Relaxed structures from a DFT study of gaseous C2H5; name: ethyl radical

They can include metastable forms and fragments. An ion may have rearranged or come apart. Learned potentials proposed many of the starting structures.

The neutral form of the molecule with SMILES [CH2]C (2 C and 5 H atoms, doublet), relaxed in ωB97X-D3(BJ):
7
pbc="F F F"
C 0.858 0.009 -0.106
C -0.615 0.03 0.093
H 1.298 0.346 -1.036
H 1.51 -0.463 0.619
H -1.088 -0.889 -0.287
H -1.083 0.865 -0.435
H -0.879 0.101 1.152

The cation of the molecule with SMILES [CH2]C (2 C and 5 H atoms, charge +1, singlet), relaxed in ωB97X-D3(BJ):
7
pbc="F F F"
C 0.694 -0.066 -0.117
C -0.58 0.331 0.231
H 1.107 0.187 -1.091
H 1.311 -0.624 0.585
H -0.353 -0.824 -0.356
H -1.191 0.903 -0.464
H -0.987 0.093 1.212

The anion of the molecule with SMILES [CH2]C (2 C and 5 H atoms, charge -1, singlet), relaxed in ωB97X-D3(BJ):
7
pbc="F F F"
C 0.954 0.032 0.157
C -0.545 -0.236 -0.021
H 1.396 0.344 -0.807
H 1.104 0.873 0.858
H -0.719 -1.07 -0.718
H -1.181 0.604 -0.398
H -1.008 -0.547 0.929

The neutral form of the molecule with SMILES [CH]C (2 C and 4 H atoms, triplet), relaxed in ωB97X-D3(BJ):
6
pbc="F F F"
C 0.956 -0.456 -0.048
C -0.433 0.015 -0.016
H 1.919 0.022 0.09
H -1.128 -0.805 -0.225
H -0.701 0.427 0.967
H -0.614 0.797 -0.767

The anion of the molecule with SMILES [CH]C (2 C and 4 H atoms, charge -1, doublet), relaxed in ωB97X-D3(BJ):
6
pbc="F F F"
C 1.013 -0.642 -0.085
C -0.383 -0.024 -0.023
H 1.715 0.204 0.123
H -1.177 -0.761 -0.22
H -0.627 0.429 0.964
H -0.54 0.795 -0.759
